Relaxed structures: amorphous SiO2/HfO2 with an oxide layer of 75% In and 25% Y

Each slab has the added oxide between SiO2 below and HfO2 above. Learned potentials melted, quenched and relaxed it. DFT then relaxed only its middle, for up to 12 steps.

A slab (Hf24In6O108Si24Y2), relaxed in r2SCAN:
164
Lattice="10.5 0 0 0 10.5 0 0 0 29" pbc="T T F"
O 3.771 7.743 5.206
O 9.585 5.311 5.31
O 9.465 2.635 5.433
O 9.933 0.17 5.484
O 1.26 6.575 5.483
O 5.697 9.625 5.487
O 1.648 9.165 5.584
O 7.476 1.032 5.847
Si 2.315 7.725 5.902
O 9.752 8.157 5.863
Si 10.224 6.617 6.048
O 6.062 6.858 5.977
Si 5.131 8.196 5.993
Si 9.016 1.282 6.201
O 4.958 1.707 6.184
Si 9.757 3.975 6.238
Si 0.182 9.459 6.2
Si 6.038 0.501 6.31
O 5.662 4.224 6.552
O 0.708 3.971 6.955
Si 4.71 3.021 7.122
O 3.136 3.356 7.149
Si 5.891 5.716 7.151
O 8.655 4.036 7.426
O 2.402 7.455 7.513
O 9.818 6.382 7.619
O 4.741 8.423 7.564
O 9.345 1.273 7.821
O 0.458 9.829 7.776
O 6.136 0.165 7.869
Si 1.774 3.389 8.02
O 4.539 5.926 8.043
O 7.151 5.95 8.14
Si 8.667 5.42 8.26
Si 3.788 7.325 8.319
O 1.317 1.88 8.451
Si 0.189 0.711 8.61
O 5.104 2.772 8.666
O 1.805 4.356 9.317
Si 6.378 10.404 9.445
O 7.468 9.186 9.648
O 9.009 5.231 9.809
O 6.976 1.388 9.945
O 3.535 7.613 9.867
Si 5.987 2.689 10.022
O 10.398 0.351 10.151
O 6.682 4.14 10.282
O 5.082 10.027 10.319
Si 1.783 4.76 10.88
Si 7.768 5.204 10.867
O 7.375 6.792 11.04
Si 7.866 8.373 11.013
O 1.603 6.366 11.141
Si 2.495 7.719 11.092
O 9.485 8.47 11.113
O 1.525 9.008 11.06
O 5.037 2.393 11.307
Si 0.063 9.674 11.266
O 3.258 4.354 11.434
O 0.558 4.064 11.663
O 8.391 4.543 12.196
In 5.076 9.227 12.212
O 7.182 9.142 12.271
O 3.401 7.853 12.439
O 5.476 5.41 12.688
O 10.365 10.392 12.719
Si 5.221 1.869 12.829
Si 9.874 4.181 12.78
Si 4.12 4.547 12.785
O 4.343 0.513 13.131
In 8.695 1.155 13.223
O 6.747 1.629 13.21
O 9.789 2.807 13.578
O 4.476 3.134 13.646
O 10.195 5.49 13.694
O 3.111 5.2 13.866
In 2.144 6.989 14.248
In 6.092 6.522 14.274
O 8.027 7.262 14.411
O 5.465 8.543 14.374
O 0.12 7.77 14.557
Si 9.505 6.593 14.688
O 8.829 0.109 15.037
O 2.43 8.851 14.997
Y 0.497 9.939 15.013
In 3.864 10.24 15.089
In 7.157 9.468 15.235
O 2.128 0.901 15.63
O 5.656 0.398 15.768
Y 3.642 4.187 15.871
O 5.344 5.742 16.046
O 2.212 5.941 16.059
O 9.376 5.881 16.122
O 4.92 2.875 17.289
O 0.22 10.308 17.323
O 2.493 3.149 17.43
O 7.523 9.984 17.393
Hf 1.891 1.195 17.588
O 0.049 2.301 17.632
Hf 5.736 1.027 17.667
O 7.489 2.166 17.665
O 0.357 7.742 17.666
O 3.884 7.907 17.712
O 3.787 0.347 17.797
O 7.368 7.234 17.785
Hf 9.062 0.909 17.933
Hf 2.127 6.651 17.865
Hf 9.339 6.348 18.016
Hf 5.435 6.434 17.982
O 3.624 5.33 18.343
O 0.733 5.359 18.605
O 8.877 4.624 18.889
Hf 3.918 3.449 18.993
O 5.935 4.823 19.031
Hf 7.301 3.434 19.239
Hf 0.268 3.529 19.179
Hf 7.351 8.821 19.171
Hf 0.364 9.05 19.224
Hf 3.811 9.252 19.232
O 5.72 10.101 19.221
O 1.952 10.268 19.272
O 9.076 10.096 19.436
O 9.101 2.233 19.705
O 5.562 2.253 19.671
O 2.079 2.506 19.689
O 5.591 7.638 19.689
O 9.131 7.585 19.686
O 2.107 7.75 19.691
O 0.337 3.532 21.326
O 3.843 3.531 21.32
O 7.341 3.532 21.323
O 0.342 8.783 21.336
O 3.844 8.784 21.336
O 7.345 8.786 21.337
O 0.341 1.005 21.523
O 3.842 1.004 21.522
O 7.342 1.005 21.53
O 0.343 6.257 21.524
O 3.843 6.257 21.519
O 7.342 6.26 21.524
Hf 2.092 2.121 21.806
Hf 5.591 2.12 21.808
Hf 9.091 2.123 21.812
Hf 2.093 7.374 21.817
Hf 5.592 7.375 21.816
Hf 9.093 7.375 21.818
Hf 0.341 4.786 22.91
Hf 3.842 4.784 22.904
Hf 7.34 4.784 22.908
Hf 0.342 10.039 22.919
Hf 3.841 10.038 22.919
Hf 7.342 10.037 22.923
O 2.091 0.688 23.34
O 5.588 0.686 23.344
O 9.093 0.688 23.344
O 2.093 3.493 23.275
O 5.59 3.49 23.277
O 9.088 3.492 23.283
O 2.093 5.933 23.337
O 5.589 5.932 23.337
O 9.091 5.933 23.338
O 2.092 8.745 23.29
O 5.593 8.742 23.292
O 9.095 8.745 23.293

A slab (Hf24In6O108Si24Y2), relaxed in r2SCAN:
164
Lattice="10.5 0 0 0 10.5 0 0 0 29" pbc="T T F"
O 0.125 0.099 5.172
O 0.422 7.996 5.229
O 2.744 9.601 5.378
O 8.546 9.056 5.475
O 8.246 1.367 5.596
Si 1.164 9.407 5.637
O 8.871 6.288 5.739
O 7.656 3.997 5.78
Si 9.131 0.048 5.878
Si 9.46 7.758 5.959
O 4.395 0.877 6.328
O 6.388 6.367 6.315
O 4.925 8.612 6.393
Si 7.702 5.45 6.515
Si 7.792 2.586 6.586
Si 3.871 9.848 6.563
O 3.899 6.18 7.036
O 3.931 3.467 7.14
Si 5.206 7.167 7.076
O 6.352 2.299 7.239
O 1.158 9.436 7.249
Si 4.771 2.083 7.371
O 9.299 10.493 7.508
O 9.624 7.905 7.595
O 8.867 2.793 7.797
Si 3.706 4.853 7.971
O 7.91 5.144 8.12
Si 10.282 9.322 8.055
O 3.472 9.816 8.151
O 5.641 7.363 8.641
O 2.251 5.004 8.67
O 4.45 1.598 8.885
Si 8.786 3.986 8.908
O 4.895 4.943 9.113
O 10.251 4.529 9.194
Si 3.795 0.212 9.424
O 10.234 9.594 9.649
Si 1.229 4.472 9.822
Si 5.347 6.339 9.845
O 2.288 0.478 9.904
O 1.571 2.958 10.26
O 8.037 3.519 10.271
O 4.754 10.108 10.575
O 8.355 0.945 10.676
O 6.645 6.306 10.849
O 4.082 6.79 10.792
Si 9.665 10.456 10.902
Si 1.778 1.534 10.982
O 1.208 5.413 11.127
Si 7.958 2.352 11.384
O 0.357 0.908 11.482
O 6.339 2.39 11.997
O 4.558 4.558 11.995
O 9.163 9.366 11.968
O 2.927 1.571 12.139
In 4.882 0.551 12.311
Si 4.067 6.115 12.268
Si 6.781 6.356 12.473
O 8.924 2.616 12.629
Si 5.687 3.743 12.836
Si 1.296 5.322 12.757
O 6.93 4.804 13.007
O 2.705 6.145 13.082
O 5.314 6.837 13.086
O 7.837 7.397 13.077
O 1.44 3.83 13.267
Si 8.312 8.97 13.285
O 6.953 9.908 13.441
O 0.169 6.199 13.518
O 2.572 8.778 13.742
O 4.951 3.135 14.117
Y 2.26 2.164 14.203
Si 9.339 2.427 14.201
O 4.128 0.458 14.272
O 0.188 1.517 14.521
In 0.905 7.82 14.488
O 9.502 8.957 14.464
O 8.266 1.404 14.886
O 9.419 3.823 14.909
Si 3.424 9.528 14.884
In 6.335 0.485 15.293
O 4.804 8.95 15.477
O 4.611 5.643 15.652
In 5.873 7.238 15.688
Y 9.635 0.134 16.006
In 9.547 5.428 16.036
O 2.252 9.811 16.003
O 7.608 6.197 16.101
O 2.925 2.773 16.156
Hf 4.711 3.793 16.155
O 6.149 2.307 16.33
O 7.509 9.644 16.309
O 0.764 6.689 16.354
O 0.854 0.917 17.718
O 0.854 4.251 17.811
O 5.983 4.281 17.848
O 5.907 7.792 17.825
O 8.726 0.978 17.873
O 8.673 4.289 17.855
O 3.421 4.427 17.911
O 3.453 0.871 18.041
Hf 2.022 5.991 18
O 2.992 7.833 17.958
O 8.646 7.87 18.035
Hf 2.098 2.594 18.134
Hf 2.213 9.783 18.081
O 6.254 0.695 18.223
Hf 7.171 2.538 18.178
In 7.272 6.039 18.226
Hf 7.205 9.398 18.298
O 0.506 9.418 19.159
O 0.536 6.237 19.314
Hf 9.94 0.879 19.435
Hf 9.931 4.293 19.439
Hf 4.671 4.364 19.544
Hf 4.527 7.756 19.459
Hf 4.755 0.773 19.567
Hf 9.808 7.828 19.581
O 0.569 2.561 19.654
O 5.795 2.61 19.712
O 5.723 6.094 19.748
O 5.714 9.399 19.783
O 8.533 2.595 19.899
O 3.235 2.658 19.895
O 3.171 6.043 19.892
O 3.211 9.6 19.915
O 8.574 6.018 19.981
O 8.533 9.645 19.956
O 4.379 0.829 21.601
O 9.631 0.83 21.612
O 4.379 4.335 21.606
O 9.63 4.332 21.613
O 4.378 7.828 21.603
O 9.631 7.827 21.612
O 1.852 0.828 21.799
O 7.104 0.83 21.802
O 1.849 4.332 21.793
O 7.104 4.33 21.803
O 1.849 7.826 21.799
O 7.103 7.83 21.805
Hf 2.968 2.581 22.08
Hf 8.221 2.579 22.093
Hf 2.969 6.08 22.085
Hf 8.221 6.082 22.096
Hf 2.967 9.578 22.082
Hf 8.219 9.58 22.095
Hf 0.386 0.828 23.193
Hf 5.629 0.828 23.187
Hf 0.387 4.329 23.194
Hf 5.633 4.33 23.19
Hf 0.384 7.827 23.197
Hf 5.628 7.829 23.191
O 1.534 2.582 23.61
O 4.336 2.581 23.555
O 6.777 2.579 23.614
O 9.591 2.58 23.567
O 1.533 6.075 23.617
O 4.335 6.088 23.564
O 6.777 6.078 23.618
O 9.588 6.085 23.573
O 1.534 9.576 23.616
O 4.336 9.581 23.555
O 6.778 9.58 23.618
O 9.592 9.581 23.566

A slab (Hf24In6O108Si24Y2), relaxed in r2SCAN:
164
Lattice="10.5 0 0 0 10.5 0 0 0 29" pbc="T T F"
O 7.008 1.477 5.299
O 7.602 4.289 5.332
O 7.91 9.407 5.384
O 3.692 1.853 5.499
O 3.615 4.779 5.599
O 8.846 6.849 5.557
O 2.352 7.379 5.675
O 5.194 10.15 5.703
O 0.074 8.82 5.907
Si 6.789 10.482 5.943
O 2.514 9.981 6.001
Si 7.038 2.917 6.069
Si 9.007 8.393 6.11
Si 7.943 5.652 6.204
Si 3.836 0.393 6.253
Si 3.943 3.288 6.253
Si 2.973 6.073 6.422
Si 1.629 8.667 6.395
O 6.534 6.389 6.516
O 5.534 3.272 6.609
O 8.116 2.613 7.235
O 1.665 5.462 7.173
O 4.109 6.675 7.428
O 2.869 3.189 7.483
O 8.678 5.124 7.568
O 6.96 10.434 7.564
O 8.649 8.45 7.708
O 0.127 3.354 7.787
Si 5.672 6.67 7.848
O 3.984 0.674 7.858
Si 1.584 4.051 7.951
O 1.655 8.47 8.021
Si 9.042 3.619 8.082
O 6.181 8.06 8.543
Si 7.398 9.168 8.484
O 5.913 5.393 8.816
Si 3.747 0.504 9.434
Si 1.254 9.282 9.372
O 1.863 4.349 9.498
O 10.265 9.877 9.48
O 2.186 0.089 9.594
O 8.693 3.323 9.624
O 7.782 9.638 9.978
O 4.104 1.925 10.124
O 4.587 9.917 10.306
Si 5.906 5.388 10.427
O 1.411 8.213 10.59
Si 9.191 10.055 10.694
O 6.691 2.018 10.888
Si 8.255 2.483 10.927
O 5.134 4.095 10.993
O 7.387 5.497 11.046
O 5.003 6.606 11.018
O 9.178 1.163 11.102
Si 1.562 4.36 11.066
Si 5.167 2.508 11.18
O 0.197 5.093 11.432
O 1.69 2.895 11.716
O 2.686 5.381 11.774
O 9.554 9.268 12.024
Si 3.837 6.407 12.109
O 8.499 3.423 12.23
Si 1.673 8.425 12.157
In 4.119 9.918 12.243
O 3.274 7.945 12.287
Si 7.905 4.931 12.488
O 4.691 2.058 12.674
O 1.827 9.972 12.664
Y 0.842 1.779 13.234
O 8.771 5.961 13.334
O 0.931 7.529 13.276
O 6.568 4.634 13.396
In 0.271 5.561 13.424
O 4.362 6.093 13.595
O 4.884 10.39 14.025
Y 10.023 9.064 14.134
Si 4.479 1.471 14.213
O 0.338 3.668 14.181
Si 5.728 5.64 14.321
O 9.564 0.641 14.414
O 2.836 1.492 14.484
O 6.545 6.907 14.837
O 5.3 2.176 15.377
O 5.22 4.845 15.63
O 8.447 8.845 15.581
Hf 8.174 0.459 15.932
In 9.738 3.63 15.882
O 7.974 2.484 15.957
O 9.636 5.824 15.963
Hf 7.938 6.949 16.235
O 0.784 9.509 16.178
In 2.156 0.587 16.252
O 1.685 5.831 16.28
O 0.717 2.074 16.49
In 3.637 5.67 16.686
Hf 6.207 3.297 16.849
O 6.482 10.481 16.9
O 7.427 4.857 17.31
O 3.755 0.195 17.579
O 9.091 0.423 17.746
O 4.045 7.559 17.675
O 6.767 7.698 17.726
O 4.434 3.954 17.774
Hf 0.361 5.996 17.803
O 9.321 7.538 17.839
O 9.95 4.097 18
Hf 5.398 9.212 17.969
Hf 0.024 9.277 18.064
In 0.251 2.148 18.473
O 7.052 2.485 18.689
O 1.24 7.805 18.659
O 1.243 0.168 18.824
O 2.075 5.443 18.863
O 2.064 2.539 19.274
Hf 8.171 4.317 19.272
Hf 3.105 0.726 19.439
Hf 7.913 0.683 19.443
Hf 3.044 7.345 19.421
Hf 3.425 4.012 19.471
Hf 7.973 7.537 19.477
O 6.716 9.535 19.511
O 7.041 5.835 19.761
O 9.562 5.9 19.815
O 4.023 9.269 19.787
O 9.315 2.241 19.945
O 9.341 9.37 19.856
O 4.411 2.207 19.962
O 4.263 5.848 19.996
O 3.033 0.581 21.562
O 8.283 0.564 21.561
O 3.034 4.075 21.555
O 8.283 4.065 21.556
O 3.033 7.583 21.559
O 8.283 7.567 21.559
O 0.313 0.574 21.757
O 5.563 0.572 21.755
O 0.312 4.072 21.757
O 5.562 4.072 21.751
O 0.311 7.577 21.759
O 5.562 7.575 21.753
Hf 4.447 2.323 22.04
Hf 9.698 2.321 22.043
Hf 4.451 5.824 22.037
Hf 9.7 5.821 22.042
Hf 4.446 9.324 22.044
Hf 9.697 9.324 22.046
Hf 1.783 0.577 23.149
Hf 7.032 0.567 23.146
Hf 1.788 4.074 23.143
Hf 7.035 4.067 23.141
Hf 1.785 7.577 23.145
Hf 7.034 7.568 23.144
O 3.081 2.33 23.517
O 8.328 2.316 23.514
O 3.084 5.827 23.509
O 8.332 5.811 23.514
O 3.079 9.328 23.519
O 8.328 9.312 23.52
O 0.638 2.326 23.573
O 5.886 2.32 23.568
O 0.643 5.826 23.568
O 5.89 5.821 23.565
O 0.636 9.329 23.575
O 5.885 9.32 23.572

A slab (Hf24In6O108Si24Y2), relaxed in r2SCAN:
164
Lattice="10.5 0 0 0 10.5 0 0 0 29" pbc="T T F"
O 0.666 5.363 5.227
O 9.705 2.914 5.309
O 2.442 7.147 5.596
O 10.183 0.298 5.736
O 4.953 0.424 5.668
O 7.594 1.298 5.747
O 0.193 8.203 5.833
O 2.316 9.972 5.834
Si 10.303 4.247 6.042
Si 9.18 1.547 6.085
O 4.221 5.457 6.075
Si 0.956 6.766 6.05
O 5.508 2.968 6.203
Si 6.073 1.426 6.349
O 6.653 5.391 6.34
O 4.506 8.368 6.295
Si 0.749 9.684 6.299
Si 3.874 9.891 6.37
O 9.153 5.271 6.501
Si 3.725 6.947 6.532
Si 5.353 4.503 6.72
Si 7.882 5.614 7.346
O 0.578 3.699 7.364
O 0.909 6.389 7.649
O 9.308 1.839 7.684
O 6.154 0.969 7.915
O 0.769 9.697 7.932
O 3.804 10.355 7.934
O 7.91 7.113 7.996
O 3.369 6.848 8.129
O 5.13 4.514 8.341
Si 10.492 2.656 8.459
O 7.689 4.542 8.567
O 1.204 1.643 8.837
Si 2.011 6.292 8.835
Si 4.909 0.551 8.884
Si 0.607 0.128 9.269
O 4.347 2.005 9.371
Si 6.29 4.901 9.373
O 2.162 4.841 9.549
Si 7.626 7.214 9.629
O 9.503 0.178 9.675
O 6.171 6.471 9.749
O 9.946 3.314 9.793
O 7.664 8.779 9.936
O 1.912 7.344 10.085
O 5.257 10.245 10.239
Si 4.773 2.893 10.626
O 5.972 3.947 10.599
O 8.527 6.361 10.668
Si 8.54 9.884 10.715
O 1.268 10.081 10.672
Si 2.341 4.601 11.159
O 3.439 3.416 11.353
Si 10.116 3.351 11.39
O 7.45 0.267 11.54
Si 2.56 7.444 11.613
Si 5.841 0.296 11.659
O 5.41 1.897 11.744
O 0.942 4.18 11.79
O 9.508 9.193 11.793
O 10.387 1.882 12.038
O 8.797 4.011 11.954
O 2.896 5.878 11.952
Si 0.584 9.403 12.024
O 3.802 8.319 12.08
Si 8.425 5.606 12.164
O 1.274 8.027 12.436
O 6.955 5.493 12.77
O 9.588 6.272 13.006
O 5.12 0.01 13.07
Si 0.715 1.511 13.385
O 0.73 10.357 13.372
O 2.259 2.007 13.481
Hf 4.266 2.087 13.611
O 4.752 3.889 13.955
O 6.326 7.662 13.956
In 4.547 8.686 14.028
Hf 5.63 5.69 14.252
O 0.069 2.085 14.733
In 10.13 6.267 14.913
O 3.959 6.781 14.901
O 4.025 1.472 15.408
O 9.14 8.065 15.422
O 6.844 1.938 15.513
O 1.255 7.477 15.503
In 0.254 9.364 15.736
In 7.119 8.14 15.77
O 5.559 9.614 15.786
In 8.772 2.463 15.874
O 2.119 4.564 15.859
O 9.449 4.551 15.858
Y 1.982 2.457 16.009
O 6.423 5.679 16.038
O 1.88 0.047 16.37
O 9.285 0.327 16.45
Hf 2.665 6.313 16.473
Hf 5.575 0.933 16.65
O 0.467 2.695 17.637
O 4.563 2.796 17.608
O 3.572 8.111 17.625
In 5.748 4.537 17.671
O 7.778 3.521 17.823
O 7.594 8.404 17.784
Y 9.916 4.665 17.963
O 3.867 5.628 18.043
O 1.071 6.247 18.047
O 0.348 9.098 18.036
Hf 2.535 9.774 18.079
O 7.095 0.764 18.208
Hf 8.807 10.017 18.189
O 4.258 0.363 18.281
O 6.064 5.979 19.181
O 9.203 6.27 19.238
Hf 4.224 7.19 19.315
O 2.094 0.727 19.441
Hf 3.923 2.075 19.398
Hf 7.687 2.296 19.403
Hf 0.375 7.543 19.358
O 9.351 0.932 19.479
Hf 0.59 2.02 19.507
Hf 7.483 7.308 19.474
O 2.324 8.324 19.845
O 5.783 2.977 19.916
O 2.308 3.247 19.889
O 9.431 3.412 19.92
O 5.729 8.432 19.922
O 9.149 8.711 19.93
O 0.534 2.089 21.569
O 4.037 2.087 21.564
O 7.535 2.091 21.564
O 0.543 7.34 21.551
O 4.037 7.338 21.562
O 7.536 7.34 21.555
O 0.54 9.87 21.748
O 0.542 4.615 21.753
O 4.04 4.614 21.754
O 7.54 4.618 21.752
O 4.041 9.866 21.76
O 7.538 9.868 21.755
Hf 2.29 3.499 22.047
Hf 5.79 3.501 22.043
Hf 9.289 3.503 22.048
Hf 2.289 8.752 22.04
Hf 5.79 8.752 22.045
Hf 9.289 8.755 22.034
Hf 0.539 0.834 23.149
Hf 4.04 0.838 23.149
Hf 7.54 0.839 23.148
Hf 0.542 6.092 23.137
Hf 4.041 6.085 23.144
Hf 7.541 6.09 23.14
O 2.289 2.131 23.523
O 5.787 2.132 23.518
O 9.283 2.135 23.525
O 2.284 7.383 23.514
O 5.793 7.381 23.517
O 9.291 7.386 23.504
O 2.292 4.941 23.569
O 5.791 4.939 23.568
O 9.291 4.946 23.567
O 2.286 10.189 23.568
O 5.792 10.189 23.576
O 9.292 10.191 23.565

A slab (Hf24In6O108Si24Y2), relaxed in r2SCAN:
164
Lattice="10.5 0 0 0 10.5 0 0 0 29" pbc="T T F"
O 9.567 7.525 5.104
O 6.724 8.22 5.082
O 1.742 6.793 5.559
O 4.538 7.1 5.603
Si 8.147 7.855 5.872
Si 5.357 8.448 6.021
Si 0.199 6.823 6.082
O 7.968 3.675 6.252
O 10.166 5.298 6.331
Si 3.17 6.574 6.332
O 4.016 9.436 6.362
O 6.979 1.038 6.544
O 5.403 3.307 6.532
O 3.407 5.007 6.583
O 7.877 6.436 6.716
O 8.493 9.266 6.654
Si 6.842 2.643 6.88
Si 8.683 5.002 6.938
O 6.141 8.973 7.378
Si 7.304 10.127 7.365
Si 4.506 4.257 7.499
O 0.11 7.643 7.484
O 3.148 7.397 7.736
Si 3.329 9.028 7.811
O 1.824 9.548 8.06
O 5.345 5.358 8.412
O 6.963 2.756 8.49
O 3.683 3.305 8.51
O 8.854 4.557 8.511
Si 0.592 8.653 8.648
O 7.638 0.006 8.892
O 9.391 1.949 9.137
O 4.172 9.455 9.127
O 10.077 9.801 9.131
Si 8.36 3.203 9.243
Si 9.039 0.411 9.611
O 0.875 7.743 9.95
Si 5.175 5.77 9.983
Si 3.504 3.317 10.139
O 4.231 7.048 10.205
O 1.953 3.535 10.479
Si 4.33 8.628 10.491
O 6.599 6.162 10.631
O 4.485 4.506 10.713
O 8.239 3.518 10.823
O 4.04 1.986 10.982
O 9.002 7.075 10.99
O 5.795 9.026 11.041
O 8.971 0.387 11.212
Si 0.025 7.584 11.317
O 3.238 8.991 11.624
Si 7.667 6.598 11.751
O 10.477 8.945 12.143
In 1.258 2.809 12.207
O 0.712 6.4 12.167
Si 8.495 3.826 12.378
O 0.746 0.928 12.478
Si 9.96 10.455 12.469
Si 4.168 1.91 12.61
Si 6.264 9.095 12.575
O 7.878 5.282 12.691
O 6.75 0.085 12.831
O 10.114 4.115 12.78
O 7.216 7.787 12.796
O 3.736 0.482 13.226
O 5.602 2.318 13.221
O 3.104 2.997 13.206
Si 3.465 9.377 13.192
O 8.099 2.553 13.251
Si 0.326 5.515 13.462
O 4.99 8.743 13.577
Si 6.95 1.468 13.671
O 9.113 10.493 13.808
O 2.324 8.858 14.14
O 1.679 5.073 14.162
O 10.074 6.442 14.545
In 3.516 4.331 14.846
O 3.846 6.3 15.225
O 6.941 1.169 15.251
Y 1.738 7.205 15.442
O 7.201 5.682 15.488
Y 5.832 7.265 15.483
In 9.04 10.163 15.811
In 1.782 0.118 16.149
O 0.077 1.265 16.135
O 4.039 2.858 16.086
O 10.195 4.208 16.131
O 7.397 8.779 16.097
Hf 8.953 5.765 16.241
O 0.351 8.948 16.154
O 3.73 9.954 16.168
In 5.151 0.943 16.272
Hf 0.241 2.837 17.472
O 1.781 7.192 17.647
O 2.157 1.825 17.667
O 9.132 7.239 17.711
O 5.496 7.436 17.675
O 8.769 2.201 17.932
O 1.954 4.377 17.925
O 5.56 2.08 17.983
O 8.488 4.804 17.967
O 8.98 9.904 18.003
O 5.652 10.026 17.97
O 5.423 4.598 18.07
Hf 3.691 3.311 18.219
In 3.762 8.682 18.188
Hf 7.213 8.658 18.198
O 1.908 9.777 18.172
Hf 0.221 8.571 18.313
Hf 7.141 3.354 18.497
O 0.264 1.877 19.427
Hf 1.889 5.834 19.405
Hf 8.977 0.828 19.538
Hf 5.397 6.034 19.475
O 3.638 7.063 19.53
Hf 5.481 0.74 19.617
Hf 1.977 0.774 19.559
Hf 9.007 5.958 19.567
O 7.21 7.13 19.553
O 3.703 1.926 19.713
O 0.23 7.157 19.732
O 7.205 1.919 19.928
O 3.646 4.604 19.941
O 0.123 4.669 19.942
O 0.14 9.89 19.989
O 3.786 9.916 19.985
O 7.228 9.867 19.954
O 7.173 4.63 20.061
O 5.447 0.536 21.649
O 8.94 0.541 21.65
O 1.944 5.784 21.645
O 5.438 5.787 21.647
O 8.939 5.789 21.644
O 1.935 0.535 21.652
O 1.941 3.255 21.841
O 5.44 3.257 21.837
O 8.94 3.262 21.845
O 1.938 8.507 21.842
O 5.439 8.508 21.846
O 8.939 8.512 21.841
Hf 0.191 4.373 22.127
Hf 3.69 4.373 22.128
Hf 7.189 4.375 22.127
Hf 0.189 9.627 22.134
Hf 3.689 9.621 22.133
Hf 7.189 9.627 22.134
Hf 1.939 1.788 23.235
Hf 5.441 1.789 23.232
Hf 8.939 1.789 23.236
Hf 1.938 7.035 23.23
Hf 5.438 7.036 23.233
Hf 8.938 7.039 23.229
O 0.187 0.493 23.61
O 3.692 0.492 23.602
O 7.194 0.494 23.61
O 0.191 5.743 23.599
O 3.69 5.74 23.603
O 7.188 5.743 23.602
O 0.191 2.936 23.659
O 3.69 2.934 23.658
O 7.187 2.937 23.656
O 0.187 8.184 23.658
O 3.686 8.183 23.661
O 7.189 8.185 23.659

A slab (Hf24In6O108Si24Y2), relaxed in r2SCAN:
164
Lattice="10.5 0 0 0 10.5 0 0 0 29" pbc="T T F"
O 8.241 4.316 5.116
O 5.349 4.508 5.248
O 0.232 5.026 5.235
O 10.277 2.437 5.637
O 2.716 5.594 5.649
O 0.695 7.567 5.705
Si 9.689 3.949 5.821
Si 6.854 4.629 5.93
O 0.072 10.287 5.883
O 8.18 1.117 6.077
Si 1.188 6.043 6.052
O 2.595 9.152 6.064
Si 3.985 4.705 6.174
O 5.634 1.477 6.297
Si 9.772 1.103 6.435
O 3.477 3.138 6.412
O 6.851 6.189 6.44
Si 0.996 9.025 6.372
O 5.046 8.304 6.877
Si 7.044 1.832 6.992
Si 4.295 1.884 7.109
O 6.988 3.467 7.082
Si 3.743 9.258 7.213
O 3.729 0.395 7.427
O 9.613 4.097 7.448
O 4.532 5.652 7.424
Si 5.669 6.847 7.379
O 0.929 5.877 7.663
O 0.747 9.041 7.982
O 9.845 1.242 8.087
O 7.288 1.22 8.488
O 4.702 2.615 8.494
Si 10.188 5.199 8.487
O 3.22 8.6 8.606
O 8.946 6.193 8.771
O 6.398 7.083 8.804
Si 8.706 1.706 9.156
Si 1.727 8.417 9.206
O 8.384 3.284 9.536
O 3.122 4.33 9.809
O 0.478 4.679 9.822
Si 7.697 6.727 9.755
O 1.81 6.889 9.791
Si 4.351 3.269 9.916
O 5.73 3.968 10.347
Si 1.913 5.334 10.295
O 9.123 1.011 10.526
O 7.738 8.186 10.544
O 1.401 9.308 10.517
Si 7.314 3.834 10.645
O 5.705 10.415 10.662
O 7.63 5.451 10.816
O 4.059 2.065 10.996
Si 6.733 9.245 11.356
Si 4.632 0.691 11.621
O 7.425 2.628 11.785
O 2.131 5.399 11.901
Si 8.396 1.24 11.962
Si 1.928 9.379 12.046
O 3.389 10.178 12.007
O 5.676 8.38 12.185
O 7.676 10.292 12.21
O 2.63 7.944 12.562
O 0.183 6.831 12.894
Si 1.776 6.568 12.984
O 0.884 9.92 13.089
O 5.165 0.787 13.192
O 9.381 1.549 13.154
Hf 4.524 9.068 13.737
O 2.148 6.213 14.495
O 6.533 9.12 14.584
In 5.721 2.108 14.733
O 7.665 6.613 14.728
In 9.904 6.719 14.74
Y 9.816 2.607 14.849
O 7.539 3.083 14.764
O 4.918 7.203 14.859
O 3.129 9.544 14.949
O 1.485 1.823 15.019
In 1.16 10.125 15.145
Si 6.459 7.621 15.197
O 9.816 4.806 15.651
O 10.18 8.502 15.739
In 7.439 4.809 15.822
O 3.981 1.889 15.954
In 3.55 5.796 15.955
O 9.793 0.831 16.125
Si 2.461 2.472 16.136
O 6.384 0.854 16.226
O 2.188 4.087 16.203
O 5.326 4.541 16.218
Y 8.032 9.963 16.162
O 6.718 7.942 16.775
O 1.901 6.389 17.435
Hf 0.504 4.742 17.54
O 1.811 2.086 17.609
O 1.364 9.96 17.648
Hf 5.169 1.144 17.82
O 7.447 5.205 17.814
In 0.359 8.101 17.828
O 9.777 2.987 17.95
O 4.074 9.821 17.907
O 9.815 6.306 17.991
O 4.487 6.396 18.016
O 9.263 9.718 18.031
Hf 0.023 0.993 18.156
O 4.163 2.935 18.2
Hf 5.396 8.303 18.348
O 6.629 2.542 18.42
Hf 5.548 4.434 18.46
O 6.526 10.154 18.536
O 1.671 4.506 19.22
Hf 2.849 6.332 19.393
Hf 2.673 9.859 19.44
Hf 2.702 2.723 19.532
Hf 8.25 3.065 19.492
Hf 8.282 6.207 19.47
O 6.922 7.811 19.53
O 1.692 8.044 19.516
Hf 8.101 9.56 19.626
O 1.419 1.026 19.776
O 9.079 1.096 19.816
O 4.078 1.031 19.891
O 6.881 4.614 20.016
O 9.475 4.609 20.012
O 4.116 4.674 19.994
O 9.385 8.009 20.01
O 4.147 8.121 19.964
O 2.97 2.829 21.624
O 8.219 2.823 21.624
O 2.968 6.324 21.624
O 8.218 6.327 21.624
O 2.968 9.823 21.622
O 8.218 9.825 21.625
O 0.249 2.824 21.82
O 5.497 2.824 21.822
O 0.247 6.32 21.821
O 5.497 6.326 21.819
O 0.245 9.823 21.82
O 5.498 9.825 21.821
Hf 4.386 1.074 22.105
Hf 9.634 1.074 22.106
Hf 4.383 4.575 22.107
Hf 9.634 4.572 22.107
Hf 4.383 8.075 22.106
Hf 9.633 8.071 22.106
Hf 1.721 2.823 23.21
Hf 6.971 2.824 23.211
Hf 1.721 6.321 23.21
Hf 6.97 6.324 23.209
Hf 1.72 9.822 23.207
Hf 6.972 9.824 23.211
O 0.576 1.074 23.633
O 3.018 1.075 23.575
O 5.826 1.074 23.636
O 8.268 1.077 23.582
O 0.574 4.572 23.637
O 3.017 4.577 23.582
O 5.824 4.576 23.634
O 8.265 4.575 23.579
O 0.577 8.072 23.631
O 3.018 8.074 23.581
O 5.827 8.077 23.633
O 8.269 8.074 23.582
